Relaxed structures from a DFT study of HexSH adsorbed on bare β-Mo2N(001)

They can include metastable forms and reference structures, such as a clean host or a free molecule. Learned potentials proposed many of the starting structures, and made any amorphous part.

A slab (C6H14Mo64N32S), relaxed in vdW-DF2 with the first 48 atoms held:
117
Lattice="12.3616 0 0 0 12.3616 0 0 0 30.867" pbc="T T F"
Mo 3.091 0 5.144
Mo 9.271 0 5.144
Mo 0 3.091 5.144
Mo 6.181 3.091 5.144
Mo 3.091 6.181 5.144
Mo 9.271 6.181 5.144
Mo 0 9.271 5.144
Mo 6.181 9.271 5.144
N 4.635 1.545 5.259
N 10.817 1.545 5.259
N 1.545 4.635 5.259
N 7.726 4.635 5.259
N 4.635 7.726 5.259
N 10.817 7.726 5.259
N 1.545 10.817 5.259
N 7.726 10.817 5.259
Mo 0 0 5.372
Mo 6.181 0 5.372
Mo 3.091 3.091 5.372
Mo 9.271 3.091 5.372
Mo 0 6.181 5.372
Mo 6.181 6.181 5.372
Mo 3.091 9.271 5.372
Mo 9.271 9.271 5.372
Mo 1.545 1.545 7.177
Mo 7.726 1.545 7.177
Mo 4.635 4.635 7.177
Mo 10.817 4.635 7.177
Mo 1.545 7.726 7.177
Mo 7.726 7.726 7.177
Mo 4.635 10.817 7.177
Mo 10.817 10.817 7.177
N 3.091 0 7.29
N 9.271 0 7.29
N 0 3.091 7.29
N 6.181 3.091 7.29
N 3.091 6.181 7.29
N 9.271 6.181 7.29
N 0 9.271 7.29
N 6.181 9.271 7.29
Mo 4.635 1.545 7.404
Mo 10.817 1.545 7.404
Mo 1.545 4.635 7.404
Mo 7.726 4.635 7.404
Mo 4.635 7.726 7.404
Mo 10.817 7.726 7.404
Mo 1.545 10.817 7.404
Mo 7.726 10.817 7.404
N 7.723 1.54 9.348
N 1.545 1.562 9.338
N 4.629 4.634 9.347
N 4.649 10.815 9.336
Mo 6.177 0.005 9.422
Mo 3.097 3.088 9.415
N 10.806 4.634 9.364
N 1.548 7.737 9.369
N 7.721 7.715 9.367
N 10.828 10.819 9.37
Mo 0.023 0.011 9.479
Mo 9.251 3.086 9.461
Mo 6.177 6.162 9.463
Mo 12.354 6.185 9.464
Mo 3.1 9.292 9.477
Mo 9.274 9.261 9.459
Mo 3.069 12.339 9.548
Mo 0.002 3.085 9.611
Mo 6.215 3.125 9.556
Mo 3.087 6.185 9.614
Mo 9.279 6.189 9.622
Mo 12.331 9.242 9.615
Mo 6.176 9.278 9.616
Mo 9.27 12.354 9.614
Mo 10.806 1.544 11.323
Mo 1.566 4.631 11.322
Mo 7.74 4.646 11.332
Mo 4.631 7.715 11.327
Mo 10.823 7.735 11.325
Mo 1.575 10.838 11.348
Mo 7.723 10.834 11.324
Mo 1.549 1.378 11.422
Mo 4.591 1.5 11.354
Mo 7.755 1.621 11.404
Mo 10.855 4.626 11.408
Mo 4.725 4.681 11.402
Mo 1.523 7.664 11.414
Mo 7.719 7.769 11.412
Mo 4.494 10.843 11.424
Mo 10.748 10.794 11.415
N 3.054 3.132 11.553
N 6.225 12.324 11.574
H 6.089 3.011 11.682
N 9.306 3.126 11.708
N 6.226 6.221 11.712
N 12.336 6.178 11.719
N 3.062 9.184 11.675
N 9.265 9.248 11.72
N 12.262 12.319 11.684
S 3.103 0.063 13.101
H 1.479 4.538 13.984
H 3.399 2.901 14.194
H 11.469 3.906 14.586
H 1.064 2.224 14.833
H 11.775 5.624 14.884
C 2.972 0.113 15.012
C 1.193 4.365 15.037
H 1.902 0.089 15.216
C 3.147 2.717 15.242
C 12.045 4.612 15.195
H 3.418 11.537 15.344
H 4.743 1.265 15.44
C 1.633 2.943 15.437
H 1.757 5.104 15.618
C 3.67 1.32 15.655
H 3.696 3.465 15.825
H 11.733 4.483 16.236
H 1.357 2.758 16.484
H 3.565 1.201 16.742
